Relaxed surfaces of ZrNb2C2 (C2/c)

Miller indices refer to the conventional cell with roughly a = 5.6 Å, b = 9.4 Å, c = 5.6 Å, beta = 111.2°. A slab's termination, or an adsorbate's site, needn't be the most stable one. Unless it was free, the lattice is the bulk crystal's, which may come from another functional.

A (10-1) slab (20 C, 20 Nb and 10 Zr atoms), relaxed in PBEsol:
50
Lattice="6.3006 0 0 0 9.3955 0 0 0 24.2506" pbc="T T F"
C 5.512 5.485 7.448
C 2.362 8.609 7.448
C 2.41 5.488 7.527
C 5.56 8.606 7.527
Zr 3.963 0.755 7.604
Zr 0.813 3.943 7.604
Nb 0.81 0.58 7.69
Nb 3.961 4.118 7.69
Nb 0.814 7.024 7.696
Nb 3.964 7.069 7.696
C 0.801 0.778 9.815
Nb 2.391 2.319 9.833
Nb 5.541 2.379 9.833
C 3.951 3.919 9.815
C 3.974 0.793 9.872
C 0.823 3.904 9.872
Nb 2.373 5.348 9.857
Zr 5.547 5.499 9.868
Zr 2.397 8.594 9.868
Nb 5.523 8.745 9.857
Nb 3.967 0.634 12.125
Zr 0.817 0.776 12.125
Zr 3.967 3.921 12.125
Nb 0.817 4.064 12.125
C 2.377 5.492 12.072
Nb 3.967 7.017 12.125
Nb 0.817 7.076 12.125
C 5.528 8.602 12.072
C 5.557 5.492 12.178
C 2.406 8.602 12.178
C 0.833 0.778 14.436
C 3.96 0.793 14.379
Nb 5.543 2.319 14.418
Nb 2.393 2.379 14.418
C 0.81 3.904 14.379
C 3.983 3.919 14.436
Nb 5.562 5.348 14.394
Zr 2.387 5.499 14.383
Zr 5.537 8.594 14.383
Nb 2.411 8.745 14.394
Nb 0.823 0.58 16.56
Zr 3.971 0.755 16.647
Zr 0.821 3.943 16.647
Nb 3.974 4.118 16.56
Nb 0.819 7.024 16.554
Nb 3.97 7.069 16.554
C 5.524 5.488 16.723
C 2.374 8.606 16.723
C 2.422 5.485 16.803
C 5.572 8.609 16.803

A (131) slab (20 C, 20 Nb and 10 Zr atoms), relaxed in PBEsol:
50
Lattice="7.04 0 0 2.9557 8.6675 0 0 0 24.1043" pbc="T T F"
C 5.379 1.696 7.476
C 3.946 4.766 7.501
C 6.851 6.189 7.488
C 2.464 0.296 7.553
Zr 3.258 2.505 7.58
Zr 6.037 3.979 7.57
Nb 4.844 6.806 7.749
Nb 7.411 8.345 7.747
Nb 0.435 1.017 7.78
Nb 1.906 5.428 7.804
Nb 5.36 1.793 9.717
C 0.397 1.126 9.826
C 6.044 3.921 9.814
Nb 3.992 4.64 9.823
C 1.875 5.355 9.845
C 7.529 8.361 9.838
Nb 2.482 0.392 9.885
Nb 8.026 3.291 9.925
Zr 6.737 6.155 9.85
Zr 9.62 7.586 9.856
Nb 1.939 5.379 11.928
Zr 7.399 1.087 12.048
C 8.158 3.29 12.044
C 3.962 4.737 12.01
Nb 7.556 8.308 12.037
C 2.471 0.312 12.061
Zr 3.229 2.515 12.056
Nb 6.028 3.962 12.067
C 2.582 7.533 12.095
Nb 4.606 6.891 12.176
Nb 2.602 0.311 14.18
Nb 1.107 3.21 14.22
Zr 3.965 4.683 14.248
C 3.192 2.476 14.278
C 6.055 3.909 14.267
Zr 6.847 6.115 14.254
C 4.67 6.914 14.259
Nb 9.592 7.629 14.281
C 7.54 8.348 14.29
Nb 5.269 1.808 14.387
Nb 3.153 2.584 16.324
Nb 4.638 6.842 16.3
Nb 6.173 3.924 16.357
Nb 8.74 5.463 16.355
Zr 7.371 1.097 16.524
Zr 7.547 8.29 16.534
C 5.249 1.906 16.628
C 8.165 3.306 16.551
C 6.733 6.081 16.616
C 2.599 7.503 16.603

A (11-1) slab (12 C, 12 Nb and 6 Zr atoms), relaxed in PBEsol:
30
Lattice="5.4606 0 0 1.8271 6.0298 0 0 0 25.9772" pbc="T T F"
Zr 2.817 4.93 7.594
Nb 1.821 1.926 7.753
C 5.547 0.829 8.149
C 6.426 3.814 8.084
Nb 4.642 2.722 8.83
Nb 5.605 5.739 8.816
C 2.824 1.622 9.553
C 3.782 4.648 9.575
Nb 1.144 0.482 10.21
Zr 1.917 3.563 10.277
Zr 3.775 1.35 11.614
Nb 4.549 4.401 11.679
C 1.933 0.243 12.261
C 2.896 3.274 12.354
Nb 1.097 2.16 12.975
Nb 1.957 5.188 13.003
C 5.619 4.074 13.623
C 4.754 1.075 13.717
Nb 3.966 2.947 14.298
Zr 4.739 5.998 14.363
Zr 6.597 3.785 15.7
Nb 5.544 0.836 15.767
C 4.732 2.699 16.402
C 5.69 5.725 16.425
Nb 3.872 4.626 17.148
Nb 2.909 1.609 17.161
C 1.14 0.489 17.828
C 2.089 3.533 17.893
Nb 6.693 5.422 18.224
Zr 5.697 2.418 18.383
